Relaxed crystal structures

ThZr5N5 (C2/m), relaxed in r2SCAN:
{"group": "C2/m", "cell": {"a": 10.523, "b": 4.76, "c": 6.619, "beta": 108.47}, "sites": [["Th", "2a", 0, 0, 0], ["Zr", "2c", 0, 0, 0.5], ["Zr", "4i", 0.3261, 0, 0.6652], ["Zr", "4i", 0.3284, 0, 0.1625], ["N", "2b", 0, 0.5, 0], ["N", "4i", 0.1741, 0, 0.3473], ["N", "4i", 0.1741, 0, 0.8261]]}

Zr6N5 (C2/m), relaxed in r2SCAN:
{"group": "C2/m", "cell": {"a": 10.25, "b": 4.616, "c": 6.466, "beta": 108.7}, "sites": [["Zr", "2a", 0, 0, 0], ["Zr", "2c", 0, 0, 0.5], ["Zr", "4i", 0.327, 0, 0.6684], ["Zr", "4i", 0.3299, 0, 0.1618], ["N", "2b", 0, 0.5, 0], ["N", "4i", 0.1668, 0, 0.8358], ["N", "4i", 0.1652, 0, 0.3315]]}

Nb6C5 (C2/m), relaxed in r2SCAN:
{"group": "C2/m", "cell": {"a": 9.948, "b": 4.494, "c": 6.297, "beta": 108.84}, "sites": [["Nb", "2a", 0, 0, 0], ["Nb", "2c", 0, 0, 0.5], ["Nb", "4i", 0.3253, 0, 0.6695], ["Nb", "4i", 0.3303, 0, 0.1612], ["C", "2b", 0, 0.5, 0], ["C", "4i", 0.1686, 0, 0.8349], ["C", "4i", 0.1657, 0, 0.3346]]}
